Relaxed structures: Ir(001) on SrO(001) (rock salt structure)

The metal film is strained to fit the substrate, and the learned potential PET-MAD placed it. DFT then relaxed the substrate's upper half and the film's two nearest planes, with the rest of the film rigid.

The interface (36 Ir, 20 O and 20 Sr atoms), relaxed in r2SCAN+rVV10:
76
Lattice="3.6347 7.2695 0 -7.2695 3.6347 0 0 0 27.4631" pbc="T T F"
Sr 0 -0.001 5.5
Sr -3.635 3.634 5.5
Sr 0 3.634 5.5
Sr -3.635 7.269 5.5
Sr 0 7.269 5.5
O -1.817 1.817 5.555
O -5.452 5.451 5.555
O -1.817 5.451 5.555
O 1.817 5.451 5.555
O -1.817 9.086 5.555
O 0 0 8.036
Sr -1.817 1.817 8.036
O -3.635 3.635 8.036
O 0 3.635 8.036
Sr -5.452 5.452 8.036
Sr -1.817 5.452 8.036
Sr 1.817 5.452 8.036
O -3.635 7.27 8.036
O 0 7.27 8.036
Sr -1.817 9.087 8.036
Sr -7.263 3.634 10.598
Sr -3.643 3.632 10.581
Sr 0.015 3.639 10.577
O 1.787 5.42 10.631
Sr -3.633 7.272 10.6
Sr 0.003 7.27 10.608
O -1.779 9.12 10.63
O -1.818 1.897 10.688
O -1.809 5.374 10.688
O -5.448 5.454 10.669
O -7.206 3.678 12.963
O -3.683 7.229 12.969
O 0.004 7.273 12.995
Sr -1.85 1.67 13.284
Sr -5.449 5.457 13.323
Sr 1.921 5.481 13.271
Sr -1.771 5.596 13.285
Sr -1.901 9.064 13.271
O -3.629 3.449 13.814
O 0.029 3.83 13.825
Ir -3.62 3.137 15.871
Ir 0.049 4.152 15.881
Ir -1.172 1.777 16.201
Ir -6.06 4.25 16.182
Ir -2.401 5.509 16.205
Ir -4.778 6.667 16.179
Ir 1.263 6.686 16.159
Ir -1.201 7.867 16.157
Ir -3.603 9.095 16.188
Ir -1.787 3.641 17.922
Ir -0.558 6.018 17.947
Ir 0.62 8.535 17.947
Ir 0.641 2.468 17.964
Ir -4.213 4.817 17.966
Ir 1.798 4.848 17.952
Ir -2.977 7.298 18.006
Ir 3.039 7.257 18.005
Ir -1.735 9.704 17.953
Ir -1.18 1.825 19.9
Ir -3.603 3.037 19.9
Ir -6.026 4.248 19.9
Ir 0.032 4.248 19.9
Ir -2.391 5.46 19.9
Ir -4.814 6.671 19.9
Ir 1.243 6.671 19.9
Ir -1.18 7.883 19.9
Ir -3.603 9.094 19.9
Ir 0.638 2.431 21.817
Ir -1.785 3.642 21.817
Ir -4.209 4.854 21.817
Ir 1.849 4.854 21.817
Ir -0.574 6.065 21.817
Ir -2.997 7.277 21.817
Ir 3.061 7.277 21.817
Ir 0.638 8.489 21.817
Ir -1.786 9.7 21.817

The substrate's slab alone (20 O and 20 Sr atoms), relaxed in r2SCAN+rVV10:
40
Lattice="3.6347 7.2695 0 -7.2695 3.6347 0 0 0 27.4631" pbc="T T F"
Sr 0 -0.001 5.5
Sr -3.635 3.634 5.5
Sr 0 3.634 5.5
Sr -3.635 7.269 5.5
Sr 0 7.269 5.5
O -1.817 1.817 5.555
O -5.452 5.451 5.555
O -1.817 5.451 5.555
O 1.817 5.451 5.555
O -1.817 9.086 5.555
O 0 0 8.036
Sr -1.817 1.817 8.036
O -3.635 3.635 8.036
O 0 3.635 8.036
Sr -5.452 5.452 8.036
Sr -1.817 5.452 8.036
Sr 1.817 5.452 8.036
O -3.635 7.27 8.036
O 0 7.27 8.036
Sr -1.817 9.087 8.036
Sr 0 0 10.616
O -1.817 1.817 10.644
Sr -3.635 3.635 10.616
Sr 0 3.634 10.616
O -5.452 5.452 10.644
O -1.817 5.452 10.644
O 1.817 5.452 10.644
Sr -3.635 7.269 10.616
Sr 0 7.269 10.616
O -1.817 9.086 10.644
O 0 0 13.1
O -3.635 3.634 13.1
O 0 3.634 13.1
O -3.635 7.269 13.1
O 0 7.269 13.1
Sr -1.818 1.817 13.16
Sr -5.452 5.452 13.16
Sr -1.818 5.452 13.16
Sr 1.817 5.452 13.16
Sr -1.818 9.087 13.16

The strained film alone (36 Ir atoms), relaxed in r2SCAN+rVV10:
36
Lattice="3.6347 7.2695 0 -7.2695 3.6347 0 0 0 27.4631" pbc="T T F"
Ir -1.159 1.627 15.445
Ir -3.583 2.838 15.445
Ir -6.006 4.05 15.445
Ir 0.052 4.05 15.445
Ir -2.371 5.261 15.445
Ir -4.794 6.473 15.445
Ir 1.264 6.473 15.445
Ir -1.16 7.684 15.445
Ir -3.583 8.896 15.445
Ir 0.659 2.232 17.263
Ir -1.764 3.444 17.263
Ir -4.188 4.655 17.263
Ir 1.87 4.655 17.263
Ir -0.553 5.867 17.263
Ir -2.976 7.079 17.263
Ir 3.082 7.079 17.263
Ir 0.659 8.29 17.263
Ir -1.765 9.502 17.263
Ir -1.158 1.628 19.199
Ir -3.581 2.839 19.199
Ir -6.005 4.051 19.199
Ir 0.053 4.051 19.199
Ir -2.37 5.262 19.199
Ir -4.793 6.474 19.199
Ir 1.265 6.474 19.199
Ir -1.158 7.686 19.199
Ir -3.581 8.897 19.199
Ir 0.659 2.233 21.116
Ir -1.764 3.445 21.116
Ir -4.187 4.657 21.116
Ir 1.871 4.656 21.116
Ir -0.552 5.868 21.116
Ir -2.976 7.08 21.116
Ir 3.082 7.08 21.116
Ir 0.659 8.291 21.116
Ir -1.764 9.503 21.116
